Relaxed structures from a DFT study of these cases:
- MoCl5 adsorbed on a full inhibitor layer of acetic acid (bound by AcOH + OH* → C2H3O2* + H2O; 4.1 per nm²) on amorphous TiO2 with 4.1 OH per nm²
- the reaction MoCl5 → MoCl4* + Cl* at a full inhibitor layer of acetic acid (bound by AcOH + OH* → C2H3O2* + H2O; 4.1 per nm²) on amorphous TiO2 with 4.1 OH per nm²
- MoCl5 adsorbed on a full inhibitor layer of acetic acid (bound by AcOH + OH* → C2H3O2* + H2O; 4.1 per nm²), less one molecule per cell, on amorphous TiO2 with 4.1 OH per nm²
- the reaction O-H* + MoCl5 → O-MoCl4* + HCl at a full inhibitor layer of acetic acid (bound by AcOH + OH* → C2H3O2* + H2O; 4.1 per nm²), less one molecule per cell, on amorphous TiO2 with 4.1 OH per nm²
- the reaction MoCl5 → MoCl4* + Cl* at a full inhibitor layer of acetic acid (bound by AcOH + OH* → C2H3O2* + H2O; 4.1 per nm²), less one molecule per cell, on amorphous TiO2 with 4.1 OH per nm²
- the reaction [C2H3O2]* + MoCl5 → Cl* + [C2H3O2]MoCl4* at a full inhibitor layer of acetic acid (bound by AcOH + OH* → C2H3O2* + H2O; 4.1 per nm²), less one molecule per cell, on amorphous TiO2 with 4.1 OH per nm²

They can include metastable forms and reference structures, such as a clean host or a free molecule. Learned potentials proposed many of the starting structures, and made any amorphous part.

A slab (C12Cl5H18MoO81Ti36, net moment 1 μB), relaxed in r2SCAN+rVV10 with the first 47 atoms held:
153
Lattice="13 0 0 -6.5 11.2583 0 0 0 30" pbc="T T F"
O 7.145 3.862 6
O -3.152 5.491 6.403
O 4.19 3.112 6.476
O 3.922 0.177 6.751
Ti 8.773 4.061 6.781
O -2.293 8.465 6.923
O 9.6 2.466 7.042
Ti 5.65 3.967 7.07
Ti -2.344 6.75 7.475
Ti 3.905 1.723 7.724
O 5.365 5.664 7.66
Ti -2.189 10.043 7.885
O -0.652 6.258 7.987
Ti 9.406 1.253 8.396
O 8.118 4.448 8.43
O 4.618 8.38 8.356
O 4.009 11.092 8.418
O 5.609 2.754 8.466
O 7.615 0.843 8.588
O 2.293 1.978 8.579
O -0.467 9.516 8.633
O -3.709 9.711 8.83
Ti 5.281 6.845 9.042
O 4.681 0.531 9.054
O -3.212 6.684 9.059
O 7.301 7.459 9.077
O 1.489 4.777 9.332
O 6.505 10.214 9.357
Ti 4.756 9.804 9.48
Ti 6.247 1.338 9.596
Ti 8.244 5.801 9.605
Ti 0.101 5.889 9.558
Ti -5.105 9.102 9.731
O 9.809 2.031 9.945
O 3.756 6.204 9.909
Ti 1.299 1.832 10.098
Ti 0.307 9.35 10.187
O 2.165 9.78 10.227
O -0.526 1.768 10.281
O 6.402 5.481 10.282
O 0.693 7.411 10.531
Ti 2.87 4.807 10.566
O -1.097 5.112 10.661
O 4.293 3.589 10.766
O 5.373 8.192 10.752
O -0.17 11.157 10.923
O 1.778 0.325 10.963
O 8.95 4.966 11.122
Ti 10.961 1.412 11.19
O 6.758 2.588 11.184
O 4.354 10.731 11.239
O 1.831 3.091 11.308
O -1.359 8.934 11.303
O -4.367 8.7 11.395
Ti 5.783 4.28 11.459
Ti -2.417 4.827 11.852
Ti 2.648 10.187 11.925
O 1.96 5.511 12.098
O 8.821 0.772 12.215
O 10.854 2.934 12.243
O 4.682 5.758 12.298
Ti 1.572 7.334 12.285
O 3.156 8.156 12.256
Ti -2.836 8.525 12.287
O 0.929 9.321 12.335
Ti 5.151 7.681 12.418
O -2.464 6.693 12.495
Ti 2.321 0.201 12.731
Ti -0.683 10.353 12.692
Ti 7.467 1.824 12.767
O -2.587 10.525 12.789
O 6.841 7.233 12.978
Ti 1.825 3.516 13.164
O 6.085 4.058 13.421
O 6.295 0.69 13.484
O 5.528 9.312 13.494
O 11.415 0.932 13.587
O 2.296 1.791 13.58
O 0.166 3.73 13.667
O -5.185 10.391 13.687
O -2.29 4.673 13.785
O -3.71 8.158 14.042
Ti 7.457 8.579 14.023
O 3.007 10.026 14.011
Ti -1.428 2.832 14.098
Ti 4.608 5.186 14.079
O 1.264 7.388 14.135
O -0.882 9.06 14.125
O 8.175 2.701 14.272
O 3.109 4.301 14.293
Ti -3.017 6.303 14.328
O 4.249 7.092 14.389
Ti 4.77 10.632 14.517
O 8.358 5.605 14.795
Ti 2.884 8.412 14.963
Ti 7.182 4.284 15.135
Ti -0.271 7.847 15.293
O -0.015 2.062 15.519
O -1.697 6.782 15.469
O 10.547 2.827 15.572
O 5.709 5.46 15.638
O 5.817 2.742 15.742
O 6.863 8.101 15.703
O 6.179 11.117 15.772
H 3.989 1.108 15.95
O 4.307 9.002 15.941
H -1.432 10.949 15.851
C 0.271 0.971 16.036
Ti 8.898 2.237 16.024
C 6.055 1.564 16.098
Ti 5.325 7.342 16.137
O 1.409 9.181 16.123
O 10.025 0.32 16.229
C 4.896 0.65 16.335
O 7.238 1.092 16.278
O 2.902 6.888 16.449
O 8.104 3.678 16.631
O 0.72 6.509 16.611
C 1.908 6.195 16.854
H 2.005 1.761 16.996
O -0.549 8.913 17.006
H -4.62 11.225 17.015
C 1.337 0.908 17.083
C 0.633 9.322 17.144
H 4.794 0.465 17.408
H 3.142 4.535 17.396
C 10.254 0.488 17.469
H 1.374 4.263 17.565
C 2.187 4.978 17.677
H 5.384 10.419 17.675
O 9.682 1.526 17.979
O 5.373 7.205 17.97
H 0.846 0.948 18.061
C 4.568 10.811 18.273
H 1.452 10.913 18.254
C 1.11 9.891 18.417
H 3.948 9.948 18.537
Cl 10.333 4.343 18.564
H 2.235 5.283 18.726
H 1.948 9.288 18.776
C 4.635 7.068 19.077
H 11.422 0.022 19.183
H 0.308 9.889 19.15
O 3.66 7.753 19.293
H 5.081 5.034 19.487
Cl 7.497 3.023 19.635
Mo 9.765 2.67 19.97
C 5.152 6.001 19.991
Cl -0.941 2.222 20.248
H 6.213 6.16 20.189
Cl 9.295 0.599 20.829
H 4.586 5.983 20.917
Cl 9.727 3.82 21.898

A slab (C12Cl5H18MoO81Ti36, net moment 1 μB), relaxed in r2SCAN+rVV10 with the first 47 atoms held:
153
Lattice="13 0 0 -6.5 11.2583 0 0 0 30" pbc="T T F"
O 7.145 3.862 6
O -3.152 5.491 6.403
O 4.19 3.112 6.476
O 3.922 0.177 6.751
Ti 8.773 4.061 6.781
O -2.293 8.465 6.923
O 9.6 2.466 7.042
Ti 5.65 3.967 7.07
Ti -2.344 6.75 7.475
Ti 3.905 1.723 7.724
O 5.365 5.664 7.66
Ti -2.189 10.043 7.885
O -0.652 6.258 7.987
Ti 9.406 1.253 8.396
O 8.118 4.448 8.43
O 4.618 8.38 8.356
O 4.009 11.092 8.418
O 5.609 2.754 8.466
O 7.615 0.843 8.588
O 2.293 1.978 8.579
O -0.467 9.516 8.633
O -3.709 9.711 8.83
Ti 5.281 6.845 9.042
O 4.681 0.531 9.054
O -3.212 6.684 9.059
O 7.301 7.459 9.077
O 1.489 4.777 9.332
O 6.505 10.214 9.357
Ti 4.756 9.804 9.48
Ti 6.247 1.338 9.596
Ti 8.244 5.801 9.605
Ti 0.101 5.889 9.558
Ti -5.105 9.102 9.731
O 9.809 2.031 9.945
O 3.756 6.204 9.909
Ti 1.299 1.832 10.098
Ti 0.307 9.35 10.187
O 2.165 9.78 10.227
O -0.526 1.768 10.281
O 6.402 5.481 10.282
O 0.693 7.411 10.531
Ti 2.87 4.807 10.566
O -1.097 5.112 10.661
O 4.293 3.589 10.766
O 5.373 8.192 10.752
O -0.17 11.157 10.923
O 1.778 0.325 10.963
O 8.95 4.966 11.122
Ti 10.961 1.412 11.189
O 6.758 2.588 11.185
O 4.354 10.731 11.239
O 1.83 3.091 11.308
O -1.359 8.934 11.302
O -4.366 8.7 11.394
Ti 5.782 4.28 11.459
Ti -2.417 4.826 11.851
Ti 2.648 10.187 11.925
O 1.96 5.51 12.098
O 8.821 0.772 12.214
O 10.855 2.934 12.244
O 4.683 5.758 12.298
Ti 1.572 7.334 12.284
O 3.156 8.157 12.255
Ti -2.836 8.525 12.288
O 0.929 9.321 12.335
Ti 5.151 7.682 12.418
O -2.464 6.692 12.496
Ti 2.321 0.202 12.731
Ti -0.683 10.353 12.691
Ti 7.468 1.824 12.769
O -2.587 10.526 12.789
O 6.841 7.234 12.978
Ti 1.823 3.518 13.164
O 6.085 4.057 13.422
O 6.297 0.689 13.484
O 5.528 9.312 13.495
O 11.413 0.933 13.591
O 2.295 1.792 13.579
O 0.165 3.73 13.669
O -5.185 10.391 13.687
O -2.294 4.671 13.785
O -3.711 8.157 14.043
Ti 7.456 8.58 14.024
O 3.005 10.025 14.012
Ti -1.429 2.833 14.1
Ti 4.608 5.186 14.08
O 1.263 7.387 14.134
O -0.886 9.057 14.121
O 8.177 2.701 14.274
O 3.108 4.302 14.293
Ti -3.019 6.303 14.328
O 4.249 7.092 14.389
Ti 4.769 10.633 14.518
O 8.356 5.605 14.795
Ti 2.883 8.412 14.964
Ti 7.181 4.283 15.136
Ti -0.273 7.845 15.291
O -0.015 2.061 15.52
O -1.698 6.78 15.468
O 10.548 2.829 15.576
O 5.708 5.459 15.639
O 5.818 2.739 15.743
O 6.863 8.101 15.704
H -1.433 10.952 15.839
O 6.179 11.116 15.773
O 4.305 9.002 15.941
C 0.272 0.969 16.035
H 3.989 1.109 15.969
Ti 8.899 2.238 16.026
C 6.058 1.562 16.1
Ti 5.325 7.342 16.137
O 1.404 9.178 16.12
O 10.027 0.319 16.229
C 4.9 0.646 16.339
O 7.241 1.091 16.279
O 2.9 6.888 16.448
O 8.103 3.678 16.632
O 0.719 6.507 16.609
C 1.906 6.194 16.853
H 2.008 1.757 16.992
O -0.553 8.911 17.003
H -4.621 11.222 17.017
C 1.338 0.907 17.082
C 0.628 9.319 17.142
H 4.811 0.445 17.409
H 3.153 4.55 17.419
C 10.253 0.483 17.47
H 1.385 4.252 17.543
C 2.185 4.978 17.677
H 5.377 10.406 17.673
O 9.681 1.519 17.982
O 5.37 7.207 17.97
H 0.849 0.95 18.06
C 4.566 10.804 18.273
H 1.444 10.908 18.254
C 1.105 9.886 18.415
H 3.943 9.946 18.545
Cl 10.298 4.342 18.601
H 2.201 5.281 18.727
H 1.946 9.284 18.772
C 4.626 7.053 19.071
H 11.427 0.017 19.18
H 0.305 9.879 19.15
O 3.649 7.734 19.29
H 5.162 5.029 19.437
Cl 7.468 2.969 19.622
Mo 9.737 2.646 19.983
C 5.144 5.979 19.975
H 6.179 6.193 20.243
Cl -0.969 2.21 20.259
Cl 9.275 0.567 20.833
H 4.529 5.9 20.866
Cl 9.669 3.781 21.919

A slab (C10Cl5H16MoO80Ti36, net moment 1 μB), relaxed in r2SCAN+rVV10 with the first 47 atoms held:
148
Lattice="13 0 0 -6.5 11.2583 0 0 0 30" pbc="T T F"
O 7.145 3.862 6
O -3.152 5.491 6.403
O 4.19 3.112 6.476
O 3.922 0.177 6.751
Ti 8.773 4.061 6.781
O -2.293 8.465 6.923
O 9.6 2.466 7.042
Ti 5.65 3.967 7.07
Ti -2.344 6.75 7.475
Ti 3.905 1.723 7.724
O 5.365 5.664 7.66
Ti -2.189 10.043 7.885
O -0.652 6.258 7.987
Ti 9.406 1.253 8.396
O 8.118 4.448 8.43
O 4.618 8.38 8.356
O 4.009 11.092 8.418
O 5.609 2.754 8.466
O 7.615 0.843 8.588
O 2.293 1.978 8.579
O -0.467 9.516 8.633
O -3.709 9.711 8.83
Ti 5.281 6.845 9.042
O 4.681 0.531 9.054
O -3.212 6.684 9.059
O 7.301 7.459 9.077
O 1.489 4.777 9.332
O 6.505 10.214 9.357
Ti 4.756 9.804 9.48
Ti 6.247 1.338 9.596
Ti 8.244 5.801 9.605
Ti 0.101 5.889 9.558
Ti -5.105 9.102 9.731
O 9.809 2.031 9.945
O 3.756 6.204 9.909
Ti 1.299 1.832 10.098
Ti 0.307 9.35 10.187
O 2.165 9.78 10.227
O -0.526 1.768 10.281
O 6.402 5.481 10.282
O 0.693 7.411 10.531
Ti 2.87 4.807 10.566
O -1.097 5.112 10.661
O 4.293 3.589 10.766
O 5.373 8.192 10.752
O -0.17 11.157 10.923
O 1.778 0.325 10.963
O 8.958 4.961 11.119
Ti 10.959 1.41 11.188
O 6.767 2.585 11.187
O 4.357 10.732 11.239
O 1.823 3.09 11.31
O -1.354 8.931 11.305
O -4.374 8.71 11.401
Ti 5.789 4.273 11.454
Ti -2.412 4.817 11.856
Ti 2.65 10.178 11.928
O 1.95 5.506 12.098
O 8.829 0.762 12.234
O 3.152 8.141 12.216
O 10.858 2.92 12.262
O 4.68 5.753 12.293
Ti 1.57 7.331 12.282
Ti -2.833 8.524 12.28
O 0.93 9.321 12.335
Ti 5.143 7.683 12.416
O -2.464 6.691 12.489
Ti 2.329 0.203 12.726
Ti -0.676 10.361 12.698
Ti 7.483 1.835 12.785
O -2.582 10.522 12.791
O 6.846 7.228 12.948
Ti 1.818 3.51 13.166
O 6.092 4.058 13.409
O 6.299 0.699 13.483
O 5.527 9.292 13.508
O 11.417 0.914 13.625
O 2.309 1.787 13.578
O 0.17 3.704 13.716
O -5.193 10.403 13.677
O -2.279 4.676 13.79
O -3.709 8.167 14.03
Ti 7.455 8.584 13.974
O 3.017 9.96 14.017
Ti -1.437 2.821 14.129
Ti 4.612 5.172 14.065
O 1.275 7.396 14.142
O -0.861 9.081 14.143
O 8.174 2.715 14.287
O 3.11 4.291 14.276
Ti -3.013 6.309 14.322
O 4.241 7.078 14.38
Ti 4.76 10.631 14.554
O 8.36 5.617 14.78
Ti 2.882 8.376 14.99
Ti 7.198 4.284 15.128
Ti -0.268 7.857 15.309
O -1.709 6.813 15.468
O -0.007 1.999 15.55
O 10.548 2.842 15.603
O 5.713 5.466 15.623
H 4.02 1.077 15.71
O 5.809 2.776 15.721
O 6.87 8.076 15.664
O 6.175 11.053 15.822
H -1.391 10.93 15.902
C 0.308 0.898 16.027
O 4.317 8.938 15.988
O 10.056 0.263 16.141
C 6.042 1.591 16.059
Ti 8.895 2.272 16.112
Ti 5.355 7.321 16.106
O 1.433 9.169 16.146
C 4.876 0.676 16.248
O 7.217 1.125 16.273
O 2.909 6.817 16.473
O 0.717 6.494 16.564
H -4.414 11.183 16.649
O 8.095 3.728 16.66
C 1.891 6.091 16.749
C 1.49 0.79 16.939
H 2.085 1.698 16.911
H 1.307 4.071 16.923
O -0.519 8.912 17.042
H 3.078 4.341 17.08
C 0.668 9.305 17.174
H 4.638 0.622 17.314
C 2.088 4.724 17.312
C 10.156 0.471 17.4
O 9.494 1.445 17.872
H 4.69 9.93 17.94
H 1.143 0.613 17.96
O 5.751 7.299 18.003
H 6.569 7.814 18.081
C 4.495 10.924 18.325
H 1.28 10.954 18.31
H 1.985 4.781 18.399
C 1.17 9.875 18.439
H 11.947 0.185 18.453
H 2.147 9.447 18.665
Cl 5.132 4.457 18.927
H 0.469 9.674 19.244
H 4.02 10.892 19.303
Cl 7.833 6.059 19.707
Cl 3.325 7 19.776
Mo 5.581 6.458 19.989
Cl 5.977 8.663 20.631
Cl 5.507 5.692 22.092

A slab (C10H16O80Ti36), relaxed in r2SCAN+rVV10 with the first 47 atoms held:
142
Lattice="13 0 0 -6.5 11.2583 0 0 0 27.5" pbc="T T F"
O 7.145 3.862 6
O -3.152 5.491 6.403
O 4.19 3.112 6.476
O 3.922 0.177 6.751
Ti 8.773 4.061 6.781
O -2.293 8.465 6.923
O 9.6 2.466 7.042
Ti 5.65 3.967 7.069
Ti -2.344 6.75 7.476
Ti 3.905 1.723 7.724
O 5.365 5.664 7.66
Ti -2.189 10.043 7.885
O -0.652 6.258 7.987
Ti 9.406 1.253 8.396
O 8.118 4.448 8.43
O 4.618 8.38 8.356
O 4.009 11.092 8.418
O 5.609 2.754 8.466
O 7.615 0.843 8.588
O 2.293 1.978 8.579
O -0.467 9.516 8.633
O -3.709 9.711 8.83
Ti 5.281 6.845 9.042
O 4.681 0.531 9.054
O -3.212 6.684 9.059
O 7.301 7.459 9.077
O 1.489 4.777 9.332
O 6.505 10.214 9.357
Ti 4.756 9.804 9.48
Ti 6.247 1.338 9.596
Ti 8.244 5.801 9.605
Ti 0.101 5.889 9.558
Ti -5.105 9.102 9.731
O 9.809 2.031 9.945
O 3.756 6.204 9.909
Ti 1.299 1.832 10.098
Ti 0.307 9.35 10.187
O 2.165 9.78 10.227
O -0.526 1.768 10.281
O 6.402 5.481 10.282
O 0.693 7.411 10.531
Ti 2.87 4.807 10.566
O -1.097 5.112 10.661
O 4.293 3.589 10.766
O 5.373 8.192 10.752
O -0.17 11.157 10.923
O 1.778 0.325 10.963
O 8.953 4.969 11.125
Ti 10.96 1.422 11.193
O 6.765 2.584 11.181
O 4.35 10.74 11.241
O 1.826 3.091 11.311
O -1.356 8.939 11.302
O -4.364 8.711 11.395
Ti 5.79 4.271 11.45
Ti -2.415 4.833 11.857
Ti 2.641 10.22 11.93
O 1.959 5.509 12.095
O 8.822 0.797 12.213
O 10.855 2.939 12.256
O 4.695 5.745 12.293
Ti 1.565 7.329 12.276
O 3.156 8.159 12.345
Ti -2.834 8.533 12.291
O 0.93 9.329 12.336
Ti 5.169 7.676 12.423
O -2.46 6.701 12.494
Ti 2.321 0.203 12.73
Ti -0.679 10.368 12.68
Ti 7.474 1.859 12.792
O -2.583 10.537 12.786
O 6.855 7.231 12.975
Ti 1.826 3.513 13.166
O 6.109 4.034 13.408
O 6.305 0.703 13.479
O 5.532 9.3 13.504
O 11.438 0.944 13.605
O 2.305 1.791 13.582
O 0.175 3.72 13.701
O -5.184 10.403 13.698
O -2.274 4.688 13.79
O -3.709 8.169 14.039
Ti 7.448 8.587 14.03
O 3.018 10.059 13.985
Ti -1.432 2.844 14.119
Ti 4.633 5.155 14.066
O 1.236 7.359 14.108
O -0.893 9.063 14.114
O 8.187 2.714 14.302
O 3.117 4.291 14.286
Ti -3.012 6.321 14.33
O 4.272 7.054 14.375
Ti 4.769 10.651 14.532
O 8.369 5.612 14.792
Ti 2.927 8.384 14.837
Ti 7.204 4.288 15.143
Ti -0.273 7.861 15.278
O 0.006 2.033 15.544
O -1.711 6.814 15.485
O 10.559 2.863 15.606
O 5.721 5.445 15.624
H 4.059 1.026 15.662
O 5.822 2.752 15.738
O 6.876 8.109 15.706
H -1.336 10.894 15.84
O 6.184 11.087 15.804
O 4.283 8.977 15.907
C 0.329 0.924 15.997
O 1.408 9.163 15.998
O 10.074 0.296 16.14
C 6.067 1.564 16.058
Ti 8.915 2.28 16.107
Ti 5.334 7.333 16.137
C 4.911 0.627 16.206
O 7.244 1.108 16.283
O 2.891 6.88 16.416
O 0.713 6.466 16.558
H -4.416 11.157 16.616
O 8.102 3.724 16.677
C 1.906 6.141 16.748
H 2.17 1.683 16.771
C 1.538 0.806 16.873
H 1.495 4.084 17.044
O -0.471 8.919 17.036
C 0.731 9.29 17.082
H 4.655 0.538 17.266
H 3.22 4.515 17.257
C 10.204 0.504 17.393
C 2.191 4.832 17.423
H 1.219 0.709 17.914
O 9.536 1.461 17.889
O 5.387 7.158 17.938
H 4.824 9.992 17.878
H 1.368 10.908 18.247
C 1.341 9.818 18.319
C 4.595 10.971 18.286
H 12.027 0.269 18.401
H 4.788 6.609 18.45
H 2.363 9.45 18.403
H 2.007 4.942 18.495
H 0.746 9.53 19.182
H 4.138 10.91 19.272

A slab (C10H16O80Ti36), relaxed in r2SCAN+rVV10 with the first 47 atoms held:
142
Lattice="13 0 0 -6.5 11.2583 0 0 0 27.5" pbc="T T F"
O 7.145 3.862 6
O -3.152 5.491 6.403
O 4.19 3.112 6.476
O 3.922 0.177 6.751
Ti 8.773 4.061 6.781
O -2.293 8.465 6.923
O 9.6 2.466 7.042
Ti 5.65 3.967 7.069
Ti -2.344 6.75 7.476
Ti 3.905 1.723 7.724
O 5.365 5.664 7.66
Ti -2.189 10.043 7.885
O -0.652 6.258 7.987
Ti 9.406 1.253 8.396
O 8.118 4.448 8.43
O 4.618 8.38 8.356
O 4.009 11.092 8.418
O 5.609 2.754 8.466
O 7.615 0.843 8.588
O 2.293 1.978 8.579
O -0.467 9.516 8.633
O -3.709 9.711 8.83
Ti 5.281 6.845 9.042
O 4.681 0.531 9.054
O -3.212 6.684 9.059
O 7.301 7.459 9.077
O 1.489 4.777 9.332
O 6.505 10.214 9.357
Ti 4.756 9.804 9.48
Ti 6.247 1.338 9.596
Ti 8.244 5.801 9.605
Ti 0.101 5.889 9.558
Ti -5.105 9.102 9.731
O 9.809 2.031 9.945
O 3.756 6.204 9.909
Ti 1.299 1.832 10.098
Ti 0.307 9.35 10.187
O 2.165 9.78 10.227
O -0.526 1.768 10.281
O 6.402 5.481 10.282
O 0.693 7.411 10.531
Ti 2.87 4.807 10.566
O -1.097 5.112 10.661
O 4.293 3.589 10.766
O 5.373 8.192 10.752
O -0.17 11.157 10.923
O 1.778 0.325 10.963
O 8.953 4.97 11.125
Ti 10.961 1.422 11.193
O 6.765 2.584 11.181
O 4.35 10.74 11.241
O 1.826 3.091 11.311
O -1.356 8.939 11.302
Ti 5.79 4.271 11.45
O -4.364 8.711 11.395
Ti -2.415 4.833 11.858
Ti 2.641 10.223 11.93
O 1.96 5.509 12.095
O 8.822 0.799 12.213
O 10.855 2.94 12.256
O 4.696 5.744 12.293
Ti 1.565 7.329 12.276
Ti -2.834 8.533 12.291
O 0.93 9.329 12.336
Ti 5.169 7.676 12.423
O 3.156 8.16 12.352
O -2.46 6.701 12.495
Ti 2.321 0.202 12.73
Ti -0.678 10.369 12.679
Ti 7.473 1.86 12.793
O -2.583 10.538 12.785
O 6.855 7.231 12.975
Ti 1.827 3.513 13.167
O 6.11 4.033 13.408
O 6.306 0.704 13.479
O 5.532 9.3 13.503
O 11.439 0.945 13.603
O 2.305 1.79 13.582
O 0.176 3.72 13.702
O -5.183 10.403 13.698
O -2.274 4.688 13.791
O -3.708 8.169 14.039
Ti 7.448 8.587 14.03
O 3.018 10.062 13.983
Ti -1.431 2.844 14.119
Ti 4.635 5.153 14.066
O 1.235 7.357 14.106
O -0.894 9.062 14.113
O 8.189 2.714 14.303
O 3.118 4.291 14.286
Ti -3.012 6.322 14.331
O 4.274 7.052 14.374
Ti 4.769 10.652 14.53
O 8.37 5.613 14.792
Ti 2.929 8.384 14.83
Ti 7.205 4.288 15.144
Ti -0.273 7.862 15.277
O 0.009 2.032 15.545
O -1.711 6.815 15.487
O 10.561 2.863 15.606
O 5.722 5.444 15.624
H 4.06 1.028 15.663
O 5.823 2.752 15.739
O 6.875 8.109 15.706
H -1.335 10.895 15.84
O 6.184 11.086 15.802
O 4.282 8.977 15.904
C 0.33 0.922 15.996
O 1.408 9.163 15.991
O 10.075 0.297 16.14
C 6.068 1.564 16.059
Ti 8.916 2.28 16.107
Ti 5.332 7.333 16.137
C 4.912 0.628 16.207
O 7.245 1.109 16.283
O 2.892 6.882 16.412
O 0.714 6.467 16.558
H -4.398 11.166 16.576
O 8.103 3.725 16.678
C 1.907 6.143 16.747
H 2.161 1.687 16.792
C 1.543 0.797 16.866
O -0.467 8.92 17.036
H 1.487 4.091 17.07
C 0.735 9.289 17.077
H 3.219 4.513 17.246
H 4.656 0.539 17.266
C 10.207 0.505 17.393
C 2.196 4.838 17.428
H 1.229 0.655 17.903
O 9.538 1.461 17.89
O 5.385 7.16 17.938
H 4.842 10.001 17.872
H 1.373 10.903 18.248
C 1.352 9.812 18.314
C 4.602 10.976 18.284
H 12.027 0.284 18.408
H 2.376 9.449 18.388
H 2.034 4.96 18.503
H 4.786 6.612 18.451
H 0.764 9.517 19.179
H 4.141 10.904 19.268

A slab (C10Cl4H15MoO80Ti36, net moment 1 μB), relaxed in r2SCAN+rVV10 with the first 47 atoms held:
146
Lattice="13 0 0 -6.5 11.2583 0 0 0 30" pbc="T T F"
O 7.145 3.862 6
O -3.152 5.491 6.403
O 4.19 3.112 6.476
O 3.922 0.177 6.751
Ti 8.773 4.061 6.781
O -2.293 8.465 6.923
O 9.6 2.466 7.042
Ti 5.65 3.967 7.07
Ti -2.344 6.75 7.475
Ti 3.905 1.723 7.724
O 5.365 5.664 7.66
Ti -2.189 10.043 7.885
O -0.652 6.258 7.987
Ti 9.406 1.253 8.396
O 8.118 4.448 8.43
O 4.618 8.38 8.356
O 4.009 11.092 8.418
O 5.609 2.754 8.466
O 7.615 0.843 8.588
O 2.293 1.978 8.579
O -0.467 9.516 8.633
O -3.709 9.711 8.83
Ti 5.281 6.845 9.042
O 4.681 0.531 9.054
O -3.212 6.684 9.059
O 7.301 7.459 9.077
O 1.489 4.777 9.332
O 6.505 10.214 9.357
Ti 4.756 9.804 9.48
Ti 6.247 1.338 9.596
Ti 8.244 5.801 9.605
Ti 0.101 5.889 9.558
Ti -5.105 9.102 9.731
O 9.809 2.031 9.945
O 3.756 6.204 9.909
Ti 1.299 1.832 10.098
Ti 0.307 9.35 10.187
O 2.165 9.78 10.227
O -0.526 1.768 10.281
O 6.402 5.481 10.282
O 0.693 7.411 10.531
Ti 2.87 4.807 10.566
O -1.097 5.112 10.661
O 4.293 3.589 10.766
O 5.373 8.192 10.752
O -0.17 11.157 10.923
O 1.778 0.325 10.963
O 8.955 4.961 11.119
Ti 10.96 1.41 11.188
O 6.766 2.586 11.185
O 4.358 10.731 11.24
O 1.824 3.091 11.31
O -1.355 8.932 11.305
O -4.371 8.707 11.398
Ti 5.788 4.273 11.453
Ti -2.414 4.817 11.853
Ti 2.65 10.179 11.925
O 1.951 5.507 12.099
O 8.828 0.762 12.232
O 3.154 8.141 12.211
O 10.854 2.921 12.258
O 4.679 5.758 12.295
Ti 1.573 7.333 12.282
Ti -2.834 8.524 12.282
O 0.931 9.319 12.336
Ti 5.146 7.688 12.417
O -2.467 6.69 12.489
Ti 2.328 0.201 12.727
Ti -0.677 10.356 12.698
Ti 7.48 1.832 12.781
O -2.583 10.521 12.793
O 6.846 7.232 12.958
Ti 1.815 3.51 13.167
O 6.081 4.055 13.406
O 6.297 0.695 13.481
O 5.528 9.295 13.511
O 11.419 0.919 13.615
O 2.304 1.787 13.578
O 0.164 3.705 13.704
O -5.189 10.397 13.679
O -2.284 4.674 13.787
O -3.708 8.165 14.034
Ti 7.457 8.582 13.993
O 3.013 9.966 14.016
Ti -1.441 2.823 14.126
Ti 4.605 5.169 14.063
O 1.285 7.4 14.15
O -0.863 9.069 14.139
O 8.167 2.717 14.281
O 3.102 4.295 14.286
Ti -3.015 6.306 14.32
O 4.238 7.087 14.384
Ti 4.763 10.638 14.549
O 8.356 5.614 14.77
Ti 2.859 8.398 15.001
Ti 7.195 4.282 15.119
Ti -0.27 7.848 15.309
O -1.699 6.794 15.464
O -0.016 2.013 15.551
O 10.536 2.842 15.596
O 5.707 5.468 15.616
H 4.004 1.089 15.72
O 5.798 2.781 15.72
O 6.869 8.071 15.682
O 6.18 11.064 15.805
H -1.407 10.939 15.877
C 0.304 0.912 16.025
O 4.322 8.952 15.986
O 10.061 0.266 16.135
C 6.031 1.595 16.051
Ti 8.888 2.271 16.112
Ti 5.331 7.332 16.069
C 4.866 0.679 16.241
O 1.424 9.191 16.157
O 7.207 1.127 16.257
O 2.903 6.874 16.485
O 0.721 6.496 16.595
H -4.415 11.209 16.65
O 8.085 3.727 16.654
C 1.903 6.151 16.828
C 1.475 0.803 16.949
H 2.057 1.72 16.946
O -0.542 8.916 17.022
C 0.632 9.341 17.166
H 4.641 0.608 17.309
H 1.369 4.162 17.325
H 3.141 4.471 17.289
C 10.172 0.481 17.391
C 2.163 4.872 17.55
O 9.491 1.441 17.865
H 4.964 10.084 17.85
H 1.116 0.596 17.96
O 5.451 7.106 17.997
H 1.225 11.035 18.246
C 4.545 10.968 18.313
C 1.089 9.966 18.419
H 11.846 0.375 18.644
H 2.157 5.081 18.623
H 2.048 9.533 18.709
H 0.354 9.81 19.203
H 3.981 10.713 19.21
Mo 5.376 6.864 19.717
Cl 3.139 7.477 20.08
Cl 7.52 6.159 20.159
Cl 4.708 4.741 20.263
Cl 5.908 8.78 20.859
